Relaxed point defects in Bi2ZrO5 (Pnma)

Each is one defect in a periodic cell, named by the atoms that it adds and removes. Nearby atoms may have rearranged, and its site needn't be the most stable one. Unless it was free, the lattice is the bulk crystal's, which may come from another functional.

Mn in place of one Zr atom (Bi32MnO80Zr15, charge +1, atomic moments summing to 3.8 μB), loosely relaxed in r2SCAN:
128
Lattice="0 0 -12.5591 9.9429 6.846 -6.2795 9.9429 -6.846 -6.2795" pbc="T T T"
Bi 16.622 -0.166 -22.026
O 14.827 1.744 -21.474
O 19.037 -0.215 -21.014
O 16.961 1.724 -19.891
O 14.079 -0.197 -19.844
O 14.063 3.634 -19.796
O 14.039 -3.206 -19.741
O 16.761 -1.644 -19.741
Zr 14.894 1.705 -19.234
Bi 18.161 0.112 -18.91
Bi 11.639 -0.065 -18.775
Bi 11.66 -3.482 -18.684
Bi 11.672 3.354 -18.677
Zr 14.927 -1.677 -18.459
O 10.002 -1.707 -18.307
O 9.975 5.041 -18.329
O 13.075 1.668 -17.979
O 15.75 0.219 -17.86
O 12.85 -1.673 -17.804
O 10.785 -3.619 -16.655
O 7.883 -1.702 -16.727
O 10.797 0.214 -16.665
O 7.88 5.097 -16.739
O 8.096 -5.207 -16.608
O 10.817 3.217 -16.621
O 8.097 1.625 -16.534
O 14.995 -1.754 -16.232
Zr 9.982 -1.698 -16.078
Zr 9.964 5.133 -16.08
Bi 6.676 -3.584 -15.874
Bi 16.683 -0.075 -15.767
Bi 6.702 3.239 -15.824
Bi 13.196 0.072 -15.652
Bi 6.79 -0.184 -15.576
Bi 13.242 -3.386 -15.484
Bi 13.191 3.528 -15.535
Zr 9.915 -5.159 -15.347
Zr 9.928 1.693 -15.293
O 14.828 1.724 -15.152
O 4.898 1.76 -15.099
O 9.089 -3.227 -14.789
O 11.773 -1.637 -14.783
O 9.092 3.613 -14.756
O 11.788 5.181 -14.787
O 11.979 -5.132 -14.691
O 9.079 -0.211 -14.709
O 19.043 -0.194 -14.733
O 12.009 1.701 -14.645
O 7.055 1.712 -13.585
O 16.974 1.722 -13.592
O 14.161 -3.452 -13.482
O 6.834 -1.627 -13.47
O 14.071 -0.259 -13.538
O 4.129 -0.204 -13.524
O 14.083 3.662 -13.504
O 16.752 -1.674 -13.404
O 9.845 -5.106 -13.112
O 9.891 1.732 -13.064
Zr 14.885 1.691 -12.952
Zr 4.948 1.709 -12.916
Bi 8.265 -3.316 -12.748
Bi 8.197 3.552 -12.704
Bi 11.668 -0.149 -12.558
Bi 18.139 0.139 -12.58
Bi 1.736 -0.062 -12.523
Bi 8.198 0.122 -12.496
Bi 11.74 -3.575 -12.381
Bi 11.64 3.289 -12.416
Zr 4.99 -1.688 -12.178
Zr 14.948 -1.749 -12.191
O 10.055 5.159 -12.058
O 10.044 -1.778 -12.042
O 3.079 1.645 -11.741
O 13.066 1.65 -11.726
O 5.902 3.273 -11.682
O 5.82 -3.604 -11.631
O 12.875 -1.771 -11.572
O 5.882 0.183 -11.624
O 15.769 0.182 -11.601
O 2.909 -1.725 -11.536
O 7.881 -1.694 -10.462
O 7.909 5.162 -10.485
O 0.808 0.183 -10.433
O 10.759 0.193 -10.408
O 10.761 3.223 -10.384
O 8.095 -5.17 -10.289
O 10.821 -3.633 -10.347
O 8.07 1.65 -10.284
O 15.003 -1.752 -9.975
O 5.03 -1.706 -9.944
Zr 9.952 -1.695 -9.804
Zr 9.967 5.164 -9.813
Bi 6.703 -3.481 -9.6
Bi 6.618 3.317 -9.578
O 4.911 1.768 -9.456
Bi 6.644 -0.029 -9.419
Bi 13.16 0.097 -9.372
Bi 3.297 0.136 -9.329
Bi 13.194 3.53 -9.274
Bi 13.202 -3.332 -9.241
Zr 9.933 -5.146 -9.033
Zr 9.905 1.691 -9.04
O 11.78 -1.646 -8.559
O 11.8 5.188 -8.584
O 9.085 -3.212 -8.484
O 9.099 3.631 -8.474
O 12.006 -5.141 -8.377
O 9.054 -0.186 -8.431
O 11.979 1.713 -8.398
O 4.248 0.037 -7.252
O 6.732 1.654 -7.235
O 6.798 -1.634 -7.11
O 9.87 -5.101 -6.802
O 9.797 1.734 -6.816
Bi 8.222 -3.296 -6.443
Bi 8.236 3.564 -6.446
Bi 8.138 0.149 -6.307
Mn 4.998 1.653 -6.284
Bi 1.736 -0.116 -6.244
Zr 4.996 -1.674 -5.889
O 5.817 -3.624 -5.354
O 2.942 -1.675 -5.281
O 3.274 1.665 -5.312
O 5.72 3.11 -5.264
O 5.688 0.277 -5.213
O 0.871 0.226 -4.128
O 5.063 -1.749 -3.664
Bi 3.287 0.106 -3.106

Mn in place of one Zr atom (Bi32MnO80Zr15, charge -1, atomic moments summing to 3.9 μB), loosely relaxed in r2SCAN:
128
Lattice="0 0 -12.5591 9.9429 6.846 -6.2795 9.9429 -6.846 -6.2795" pbc="T T T"
Bi 16.652 0.086 -22.055
O 14.836 1.681 -21.454
O 19.063 -0.176 -20.999
O 16.968 1.699 -19.874
O 14.079 -3.204 -19.796
O 14.068 -0.208 -19.801
O 14.085 3.626 -19.827
O 16.798 -1.658 -19.671
Zr 14.889 1.708 -19.225
Bi 18.215 0.043 -18.923
Bi 11.671 -3.411 -18.702
Bi 11.644 0.013 -18.734
Bi 11.616 3.43 -18.737
Zr 14.942 -1.696 -18.443
O 10.006 -1.701 -18.295
O 10.02 5.137 -18.296
O 13.054 1.72 -18
O 15.749 0.214 -17.86
O 12.861 -1.686 -17.798
O 7.872 -1.683 -16.749
O 10.781 0.222 -16.663
O 10.783 3.211 -16.661
O 7.9 5.163 -16.703
O 8.099 -5.111 -16.563
O 10.795 -3.618 -16.649
O 8.073 1.762 -16.528
O 14.982 -1.716 -16.221
Zr 9.964 -1.693 -16.082
Zr 9.976 5.149 -16.079
Bi 6.672 -3.348 -15.829
Bi 16.643 -0.043 -15.792
Bi 6.685 0.076 -15.796
Bi 6.734 3.512 -15.724
Bi 13.182 -0.088 -15.595
Bi 13.179 3.362 -15.602
Bi 13.276 -3.553 -15.5
Zr 9.928 -5.114 -15.324
Zr 9.913 1.721 -15.301
O 14.839 1.707 -15.163
O 4.897 1.701 -15.14
O 9.075 -3.186 -14.767
O 11.77 -1.675 -14.8
O 11.763 5.098 -14.84
O 12.003 -5.178 -14.656
O 9.08 -0.184 -14.746
O 19.046 -0.216 -14.724
O 11.994 1.707 -14.664
O 9.094 3.646 -14.728
O 7.037 1.692 -13.599
O 16.974 1.709 -13.592
O 14.214 -3.419 -13.463
O 6.811 -1.691 -13.455
O 14.094 -0.251 -13.532
O 4.115 -0.207 -13.511
O 14.043 3.604 -13.518
O 16.765 -1.679 -13.402
O 9.872 -5.06 -13.11
O 9.877 1.724 -13.089
Zr 14.891 1.699 -12.956
Zr 4.952 1.711 -12.939
Bi 8.231 -3.385 -12.702
Bi 8.183 0.033 -12.656
Bi 18.173 0.019 -12.65
Bi 8.228 3.482 -12.634
Bi 11.653 -0.056 -12.471
Bi 1.729 0.006 -12.455
Bi 11.659 3.37 -12.463
Bi 11.691 -3.49 -12.42
Zr 4.985 -1.717 -12.2
Zr 14.96 -1.708 -12.128
O 10.058 -1.789 -12.036
O 10.008 5.1 -12.043
O 3.113 1.722 -11.739
O 13.064 1.667 -11.722
O 5.806 -3.63 -11.606
O 12.887 -1.736 -11.552
O 5.88 0.179 -11.649
O 15.763 0.216 -11.586
O 5.859 3.248 -11.64
O 2.907 -1.732 -11.55
O 7.895 -1.734 -10.478
O 7.893 5.14 -10.463
O 10.811 -3.656 -10.37
O 0.818 0.222 -10.398
O 10.748 0.186 -10.403
O 10.794 3.205 -10.383
O 8.094 -5.144 -10.269
O 8.073 1.701 -10.273
O 5.04 -1.686 -9.982
O 14.96 -1.644 -9.894
Zr 9.951 -1.722 -9.812
Zr 9.958 5.128 -9.819
Bi 6.708 -3.455 -9.555
Bi 6.635 0.003 -9.529
Bi 6.655 3.336 -9.517
Bi 13.2 -3.397 -9.288
Bi 3.283 -0.064 -9.321
Bi 13.204 0.005 -9.318
O 4.933 1.676 -9.342
Bi 13.161 3.44 -9.316
Zr 9.931 -5.156 -9.032
Zr 9.912 1.709 -9.034
O 11.788 -1.721 -8.573
O 11.792 5.113 -8.563
O 9.088 -3.222 -8.471
O 9.079 -0.209 -8.455
O 9.083 3.611 -8.471
O 12.003 -5.131 -8.38
O 11.98 1.725 -8.385
O 4.049 -0.298 -7.291
O 6.855 1.753 -7.257
O 6.797 -1.693 -7.136
O 9.87 -5.123 -6.813
O 9.824 1.693 -6.822
Bi 8.213 -3.402 -6.4
Bi 8.157 0.044 -6.413
Bi 8.124 3.438 -6.375
Mn 5.002 1.774 -6.308
Bi 1.851 -0.038 -6.229
Zr 4.97 -1.695 -5.943
O 3.22 1.636 -5.371
O 5.813 -3.618 -5.341
O 5.721 0.27 -5.308
O 2.906 -1.726 -5.233
O 5.921 3.331 -5.202
O 0.855 0.192 -4.096
O 5.052 -1.692 -3.701
Bi 3.238 0.018 -3.047

Mn in place of one Zr atom (Bi32MnO80Zr15, charge -3), loosely relaxed in r2SCAN:
128
Lattice="0 0 -12.5591 9.9429 6.846 -6.2795 9.9429 -6.846 -6.2795" pbc="T T T"
Bi 16.63 -0.021 -22.07
O 14.841 1.707 -21.463
O 19.026 -0.219 -21.035
O 16.968 1.714 -19.864
O 14.069 -3.215 -19.782
O 14.077 -0.209 -19.827
O 14.083 3.625 -19.822
O 16.77 -1.674 -19.701
Zr 14.884 1.707 -19.239
Bi 18.219 -0.002 -18.947
Bi 11.616 -0.021 -18.757
Bi 11.685 -3.446 -18.694
Bi 11.617 3.393 -18.743
Zr 14.938 -1.698 -18.463
O 10.044 -1.762 -18.275
O 10.044 5.142 -18.277
O 13.039 1.693 -18.031
O 15.733 0.217 -17.87
O 12.857 -1.677 -17.825
O 7.884 -1.716 -16.729
O 10.768 0.213 -16.687
O 10.777 3.192 -16.676
O 7.883 5.126 -16.73
O 8.093 -5.138 -16.556
O 10.802 -3.645 -16.635
O 8.085 1.697 -16.549
O 14.98 -1.72 -16.237
Zr 9.978 -1.714 -16.079
Zr 9.977 5.125 -16.083
Bi 6.694 -3.447 -15.807
Bi 6.704 -0.03 -15.77
Bi 16.633 -0.01 -15.81
Bi 6.704 3.408 -15.799
Bi 13.185 -0.007 -15.612
Bi 13.185 3.44 -15.602
Bi 13.261 -3.453 -15.503
Zr 9.936 -5.146 -15.317
Zr 9.914 1.704 -15.309
O 4.877 1.707 -15.14
O 14.847 1.713 -15.147
O 9.079 -3.221 -14.759
O 11.762 -1.622 -14.826
O 9.091 3.617 -14.751
O 11.763 5.053 -14.824
O 9.089 -0.209 -14.747
O 19.033 -0.206 -14.724
O 11.99 1.706 -14.68
O 12.005 -5.14 -14.634
O 7.03 1.714 -13.602
O 16.977 1.713 -13.576
O 14.067 -3.322 -13.457
O 4.13 -0.221 -13.514
O 14.069 -0.227 -13.542
O 14.073 3.652 -13.541
O 6.831 -1.746 -13.42
O 16.733 -1.691 -13.428
O 9.854 -5.141 -13.126
O 9.868 1.704 -13.096
Zr 4.948 1.704 -12.943
Zr 14.88 1.711 -12.946
Bi 8.275 -3.421 -12.678
Bi 18.163 0.02 -12.653
Bi 8.189 3.439 -12.667
Bi 8.191 -0.016 -12.649
Bi 11.645 -0.02 -12.488
Bi 11.645 3.439 -12.48
Bi 11.799 -3.487 -12.443
Bi 1.748 -0.026 -12.432
Zr 4.995 -1.724 -12.18
Zr 14.938 -1.746 -12.172
O 10.014 -1.691 -12.021
O 10.018 5.126 -12.025
O 3.129 1.687 -11.733
O 13.076 1.709 -11.728
O 5.875 3.25 -11.653
O 5.79 -3.638 -11.587
O 5.872 0.172 -11.647
O 15.756 0.201 -11.598
O 2.921 -1.745 -11.54
O 12.862 -1.715 -11.532
O 7.88 -1.726 -10.464
O 7.881 5.162 -10.47
O 10.788 -3.619 -10.351
O 0.839 0.21 -10.375
O 10.791 0.213 -10.382
O 10.789 3.223 -10.382
O 8.091 -5.134 -10.265
O 8.069 1.71 -10.287
O 5.038 -1.703 -9.948
O 14.971 -1.693 -9.939
Zr 9.947 -1.695 -9.818
Zr 9.944 5.135 -9.823
Bi 6.689 -3.422 -9.537
Bi 6.657 0.036 -9.514
Bi 6.639 3.376 -9.533
Bi 13.181 -3.421 -9.306
Bi 13.173 0.006 -9.338
O 4.927 1.717 -9.344
Bi 13.172 3.438 -9.323
Bi 3.334 0.035 -9.233
Zr 9.92 -5.129 -9.025
Zr 9.909 1.716 -9.034
O 11.783 -1.683 -8.568
O 11.782 5.122 -8.575
O 9.085 -3.203 -8.454
O 9.071 -0.18 -8.477
O 9.064 3.624 -8.488
O 11.993 -5.129 -8.38
O 11.989 1.72 -8.395
O 6.913 1.723 -7.269
O 4.131 -0.1 -7.177
O 6.803 -1.692 -7.145
O 9.859 -5.123 -6.805
O 9.84 1.74 -6.837
Bi 8.223 -3.377 -6.39
Bi 8.099 0.061 -6.366
Bi 8.123 3.431 -6.411
Mn 5 1.715 -6.322
Bi 1.85 0.055 -6.181
Zr 4.996 -1.667 -5.891
O 5.812 -3.613 -5.327
O 2.918 -1.715 -5.258
O 5.904 0.169 -5.289
O 3.305 1.711 -5.256
O 5.854 3.259 -5.275
O 0.831 0.214 -4.081
O 5.026 -1.704 -3.673
Bi 3.238 0.022 -3.047

Mn in place of one Zr atom (Bi32MnO80Zr15, charge -2, atomic moments summing to 4.8 μB), loosely relaxed in r2SCAN:
128
Lattice="0 0 -12.5591 9.9429 6.846 -6.2795 9.9429 -6.846 -6.2795" pbc="T T T"
Bi 16.633 0.01 -22.069
O 14.842 1.705 -21.454
O 19.054 -0.202 -20.999
O 16.968 1.71 -19.859
O 14.077 -3.216 -19.804
O 14.083 -0.21 -19.816
O 14.086 3.629 -19.814
O 16.776 -1.672 -19.688
Zr 14.888 1.707 -19.226
Bi 18.194 0.018 -18.928
Bi 11.625 -0.003 -18.753
Bi 11.678 -3.431 -18.694
Bi 11.62 3.409 -18.739
Zr 14.933 -1.7 -18.453
O 10.035 -1.741 -18.288
O 10.034 5.151 -18.288
O 13.045 1.702 -18.013
O 15.738 0.21 -17.859
O 12.865 -1.699 -17.813
O 7.897 -1.732 -16.721
O 10.774 0.218 -16.681
O 10.781 3.211 -16.67
O 7.898 5.158 -16.716
O 10.783 -3.64 -16.643
O 8.087 1.712 -16.551
O 8.09 -5.134 -16.537
O 14.981 -1.727 -16.227
Zr 9.975 -1.709 -16.081
Zr 9.976 5.143 -16.082
Bi 6.693 -3.426 -15.804
Bi 6.688 -0.009 -15.803
Bi 16.639 -0.034 -15.788
Bi 6.694 3.437 -15.816
Bi 13.179 -0.005 -15.612
Bi 13.178 3.438 -15.596
Bi 13.252 -3.436 -15.527
Zr 9.934 -5.132 -15.303
Zr 9.91 1.713 -15.314
O 4.89 1.706 -15.175
O 14.842 1.715 -15.161
O 11.773 -1.651 -14.846
O 11.774 5.096 -14.847
O 9.098 -3.21 -14.732
O 9.101 -0.199 -14.737
O 19.03 -0.213 -14.723
O 11.99 1.714 -14.679
O 9.095 3.632 -14.746
O 12.003 -5.135 -14.628
O 7.028 1.708 -13.6
O 16.971 1.712 -13.584
O 14.034 -3.196 -13.504
O 4.132 -0.21 -13.527
O 14.065 -0.208 -13.535
O 14.061 3.625 -13.523
O 6.831 -1.719 -13.411
O 16.759 -1.678 -13.433
O 9.868 -5.117 -13.092
O 9.872 1.725 -13.094
Zr 4.954 1.708 -12.954
Zr 14.888 1.708 -12.952
Bi 8.255 -3.403 -12.663
Bi 8.197 0.012 -12.653
Bi 18.169 0.004 -12.654
Bi 8.209 3.453 -12.671
Bi 11.654 -0.034 -12.47
Bi 11.653 3.406 -12.455
Bi 11.736 -3.483 -12.436
Bi 1.738 -0.011 -12.434
Zr 4.99 -1.714 -12.175
Zr 14.93 -1.726 -12.178
O 10.007 -1.712 -12.029
O 10.003 5.101 -12.031
O 3.134 1.699 -11.731
O 13.062 1.693 -11.72
O 5.792 -3.63 -11.586
O 5.852 0.19 -11.626
O 15.751 0.207 -11.593
O 5.845 3.235 -11.633
O 2.923 -1.719 -11.533
O 12.856 -1.703 -11.506
O 7.883 -1.725 -10.459
O 7.886 5.148 -10.462
O 10.775 -3.622 -10.36
O 0.833 0.223 -10.377
O 10.786 0.208 -10.391
O 10.795 3.207 -10.383
O 8.086 -5.143 -10.259
O 8.088 1.7 -10.302
O 5.04 -1.69 -9.948
O 14.972 -1.698 -9.934
Zr 9.952 -1.703 -9.815
Zr 9.952 5.123 -9.82
Bi 6.694 -3.442 -9.528
Bi 6.674 0.023 -9.509
Bi 6.667 3.347 -9.531
Bi 13.178 -3.41 -9.306
Bi 3.31 0.025 -9.271
Bi 13.187 0.003 -9.33
Bi 13.183 3.448 -9.314
O 4.933 1.716 -9.177
Zr 9.916 -5.14 -9.028
Zr 9.913 1.708 -9.022
O 11.788 -1.701 -8.564
O 11.787 5.125 -8.565
O 9.082 -3.215 -8.456
O 9.103 -0.204 -8.467
O 9.099 3.622 -8.478
O 11.992 -5.134 -8.381
O 11.991 1.713 -8.391
O 7.067 1.714 -7.382
O 6.816 -1.714 -7.155
O 4.084 -0.236 -7.237
O 9.863 -5.127 -6.813
O 9.894 1.719 -6.802
Mn 4.967 1.708 -6.497
Bi 8.224 -3.401 -6.39
Bi 8.128 0.042 -6.383
Bi 8.132 3.408 -6.407
Bi 1.804 0.01 -6.186
Zr 4.989 -1.693 -5.898
O 5.814 -3.621 -5.321
O 5.916 0.138 -5.302
O 3.044 1.684 -5.309
O 5.919 3.298 -5.305
O 2.914 -1.72 -5.227
O 0.824 0.19 -4.091
O 5.031 -1.72 -3.66
Bi 3.229 0.019 -3.051

Mn in place of one Zr atom (Bi32MnO80Zr15, charge +2, atomic moments summing to 1 μB), loosely relaxed in r2SCAN:
128
Lattice="0 0 -12.5591 9.9429 6.846 -6.2795 9.9429 -6.846 -6.2795" pbc="T T T"
Bi 16.656 -0.009 -22.058
O 14.85 1.719 -21.432
O 19.069 -0.201 -20.999
O 16.982 1.712 -19.876
O 14.044 -3.227 -19.808
O 14.059 -0.203 -19.786
O 14.052 3.621 -19.771
O 16.769 -1.696 -19.661
Zr 14.906 1.707 -19.204
Bi 18.173 0.037 -18.928
Bi 11.682 -3.46 -18.832
Bi 11.681 0.011 -18.728
Bi 11.676 3.359 -18.7
Zr 14.936 -1.692 -18.459
O 9.893 -1.572 -18.359
O 9.907 5.007 -18.366
O 15.764 0.212 -17.872
O 13.075 1.695 -17.944
O 12.837 -1.732 -17.81
O 10.769 -3.575 -16.726
O 7.919 -1.726 -16.705
O 7.922 5.154 -16.711
O 8.109 -5.145 -16.577
O 10.797 0.214 -16.637
O 10.793 3.214 -16.632
O 8.071 1.693 -16.447
O 14.994 -1.705 -16.231
Zr 9.952 -1.689 -16.073
Zr 9.951 5.125 -16.079
Bi 6.713 -3.453 -15.803
Bi 16.658 -0.006 -15.789
Bi 6.721 3.402 -15.752
Bi 13.078 -3.346 -15.741
Bi 6.724 -0.019 -15.72
Bi 13.208 0.036 -15.594
Bi 13.211 3.433 -15.565
Zr 9.91 -5.137 -15.339
Zr 9.935 1.709 -15.279
O 4.973 1.718 -15.168
O 14.86 1.716 -15.185
O 11.974 -5.129 -14.768
O 11.804 -1.727 -14.84
O 19.069 -0.198 -14.767
O 11.804 5.175 -14.842
O 9.125 -3.22 -14.729
O 9.138 -0.216 -14.682
O 9.129 3.64 -14.701
O 12.024 1.716 -14.633
O 14.038 -3.328 -13.608
O 16.977 1.714 -13.614
O 4.102 -0.2 -13.543
O 14.093 -0.198 -13.537
O 7.037 1.713 -13.533
O 14.088 3.617 -13.523
O 6.828 -1.695 -13.371
O 16.807 -1.617 -13.443
O 9.88 -5.129 -13.108
O 9.898 1.722 -13.054
Zr 4.969 1.71 -12.966
Zr 14.898 1.708 -12.947
Bi 8.234 -3.411 -12.671
Bi 18.183 0.067 -12.658
Bi 1.749 -0.029 -12.6
Bi 8.238 0.012 -12.612
Bi 8.239 3.461 -12.645
Bi 11.659 -3.405 -12.522
Bi 11.674 -0.003 -12.439
Bi 11.671 3.375 -12.414
Zr 4.995 -1.726 -12.178
Zr 14.961 -1.678 -12.137
O 10.015 -1.717 -12.015
O 10.017 5.127 -12.017
O 3.039 1.694 -11.789
O 13.082 1.693 -11.702
O 5.826 -3.633 -11.604
O 12.893 -1.743 -11.567
O 5.766 0.211 -11.559
O 15.785 0.21 -11.585
O 5.777 3.217 -11.571
O 2.892 -1.689 -11.533
O 10.855 -3.642 -10.418
O 7.865 -1.653 -10.432
O 0.829 0.157 -10.449
O 10.791 0.208 -10.376
O 10.796 3.218 -10.361
O 7.869 5.073 -10.433
O 8.114 -5.146 -10.304
O 8.055 1.699 -10.181
O 5.049 -1.728 -9.955
O 14.925 -1.613 -9.869
Zr 9.985 -1.713 -9.801
Zr 9.988 5.143 -9.805
Bi 6.714 -3.46 -9.539
Bi 6.648 -0.055 -9.512
Bi 3.112 -0.034 -9.5
Bi 6.66 3.44 -9.539
Bi 13.226 -3.383 -9.349
Bi 13.21 0.019 -9.305
Bi 13.217 3.439 -9.278
Zr 9.962 -5.139 -9.096
O 4.757 1.716 -8.967
Zr 9.926 1.707 -9.002
O 11.826 -1.746 -8.592
O 11.83 5.204 -8.589
O 9.119 -3.228 -8.498
O 9.12 3.647 -8.45
O 12.034 -5.14 -8.391
O 9.121 -0.227 -8.438
O 11.979 1.704 -8.309
O 4.103 -0.104 -7.343
O 6.858 -1.771 -7.159
Mn 4.472 1.703 -7.171
O 9.908 -5.129 -6.862
O 9.809 1.716 -6.796
O 6.012 1.701 -6.725
Bi 8.236 -3.452 -6.41
Bi 8.257 3.592 -6.376
Bi 1.716 -0.065 -6.27
Bi 8.253 -0.132 -6.348
Zr 5.016 -1.736 -5.851
O 3.245 1.696 -5.764
O 5.846 -3.629 -5.314
O 2.95 -1.677 -5.284
O 5.94 -0.063 -5.179
O 5.954 3.486 -5.211
O 0.907 0.22 -4.153
O 4.976 -1.826 -3.578
Bi 3.289 -0.004 -3.101

Fe in place of one Bi atom (Bi31FeO80Zr16, charge -1, atomic moments summing to 3.9 μB), loosely relaxed in r2SCAN:
128
Lattice="0 0 -12.5591 9.9429 6.846 -6.2795 9.9429 -6.846 -6.2795" pbc="T T T"
Bi 16.612 0.126 -22.121
O 14.862 1.627 -21.452
O 18.999 -0.192 -20.97
O 16.965 1.692 -19.863
O 14.038 -3.284 -19.796
O 14.061 -0.263 -19.805
O 14.085 3.579 -19.849
O 16.75 -1.749 -19.667
Zr 14.872 1.669 -19.219
Bi 18.106 -0.048 -18.92
Bi 11.634 -3.64 -18.752
Bi 11.679 -0.049 -18.755
Bi 11.662 3.498 -18.791
Zr 14.899 -1.753 -18.432
O 9.972 -1.649 -18.313
O 10.215 5.378 -18.33
O 13.056 1.712 -18.014
O 15.733 0.155 -17.851
O 12.859 -1.722 -17.791
O 7.943 5.138 -16.775
O 10.756 -3.615 -16.651
O 7.874 -1.696 -16.729
O 10.803 0.233 -16.681
O 10.736 3.295 -16.701
O 8.094 1.77 -16.57
O 8.063 -5.049 -16.525
O 14.974 -1.762 -16.199
Zr 9.956 -1.685 -16.116
Zr 9.962 5.2 -16.054
Bi 6.709 -3.316 -15.762
Bi 6.647 0.112 -15.831
Bi 6.724 3.536 -15.803
Bi 16.658 -0.114 -15.724
Bi 13.184 -3.29 -15.593
Bi 13.194 0.11 -15.643
Bi 13.209 3.53 -15.616
Zr 9.9 -5.115 -15.268
Zr 9.922 1.746 -15.346
O 4.898 1.683 -15.182
O 14.846 1.78 -15.199
O 11.809 -1.659 -14.868
O 11.8 5.193 -14.855
O 9.115 -0.178 -14.765
O 9.073 -3.178 -14.714
O 19.045 -0.231 -14.738
O 11.988 1.742 -14.699
O 9.092 3.657 -14.716
O 11.998 -5.095 -14.638
O 14.099 -0.159 -13.565
O 7.009 1.7 -13.594
O 16.957 1.774 -13.608
O 14.072 -3.167 -13.525
O 4.215 -0.275 -13.546
O 14.065 3.672 -13.525
O 6.841 -1.745 -13.415
O 16.792 -1.717 -13.419
O 9.88 -5.114 -13.06
O 9.862 1.726 -13.117
Zr 4.941 1.658 -12.962
Zr 14.919 1.747 -12.958
Bi 8.232 -0.039 -12.696
Bi 8.226 3.386 -12.663
Bi 8.222 -3.451 -12.64
Bi 18.438 -0.035 -12.64
Bi 11.671 -3.408 -12.474
Bi 11.683 0.024 -12.471
Bi 11.676 3.431 -12.491
Zr 5.008 -1.749 -12.185
Zr 14.976 -1.654 -12.201
O 10.012 -1.708 -12.05
O 10.005 5.127 -12.025
Fe 1.898 -0.097 -11.921
O 3.018 1.552 -11.809
O 13.052 1.735 -11.733
O 5.807 -3.671 -11.605
O 2.958 -1.774 -11.581
O 5.811 0.166 -11.585
O 15.715 0.267 -11.597
O 5.752 3.155 -11.584
O 12.876 -1.669 -11.549
O 7.885 -1.717 -10.487
O 10.765 -3.649 -10.42
O 10.782 0.185 -10.399
O 10.78 3.18 -10.427
O 7.882 5.122 -10.441
O 0.741 0.292 -10.3
O 8.087 1.653 -10.278
O 8.077 -5.204 -10.25
O 15.01 -1.676 -9.972
O 5.027 -1.75 -9.943
Zr 9.963 -1.738 -9.824
Zr 9.967 5.08 -9.821
Bi 6.687 -3.548 -9.522
Bi 6.707 -0.108 -9.525
Bi 6.673 3.306 -9.538
Bi 13.199 3.312 -9.364
Bi 13.197 -3.511 -9.332
Bi 13.192 -0.108 -9.33
Bi 3.256 0.106 -9.281
Zr 9.93 -5.147 -9.036
Zr 9.924 1.678 -9.046
O 4.903 1.749 -8.873
O 11.787 -1.749 -8.603
O 11.797 5.003 -8.598
O 9.089 -3.235 -8.484
O 9.081 -0.25 -8.475
O 9.112 3.599 -8.482
O 11.976 -5.081 -8.389
O 12.003 1.694 -8.422
O 7.025 1.78 -7.32
O 4.118 -0.163 -7.226
O 6.803 -1.702 -7.138
O 9.849 1.652 -6.859
O 9.873 -5.118 -6.821
Zr 4.944 1.754 -6.663
Bi 8.177 -3.422 -6.391
Bi 8.258 -0.029 -6.389
Bi 8.185 3.398 -6.403
Bi 1.708 0.031 -6.139
Zr 4.985 -1.674 -5.886
O 3.119 1.755 -5.429
O 5.797 -3.58 -5.293
O 5.818 0.261 -5.337
O 5.856 3.26 -5.329
O 2.904 -1.706 -5.249
O 0.841 0.177 -4.079
O 5.023 -1.621 -3.678
Bi 3.197 -0.126 -2.924
